Relaxed surfaces of FNTi (P4/mmm)

Miller indices refer to the conventional cell with roughly a = 2.9 Å, c = 4.0 Å. A slab's termination, or an adsorbate's site, needn't be the most stable one. Unless it was free, the lattice is the bulk crystal's, which may come from another functional.

A (001) slab (4 F, 4 N and 4 Ti atoms), relaxed in r2SCAN+rVV10 with the first 6 atoms held:
12
Lattice="2.8533 0 0 0 2.8533 0 0 0 28.4708" pbc="T T F"
Ti 0 0 11.285
N 1.427 1.427 11.285
F 0 0 13.252
Ti 0 0 15.219
N 1.427 1.427 15.219
F 0 0 17.186
N 1.427 1.427 7.023
Ti 0 0 7.33
F 0 0 9.181
N 1.427 1.427 19.122
Ti 0 0 19.276
F 0 0 21.026
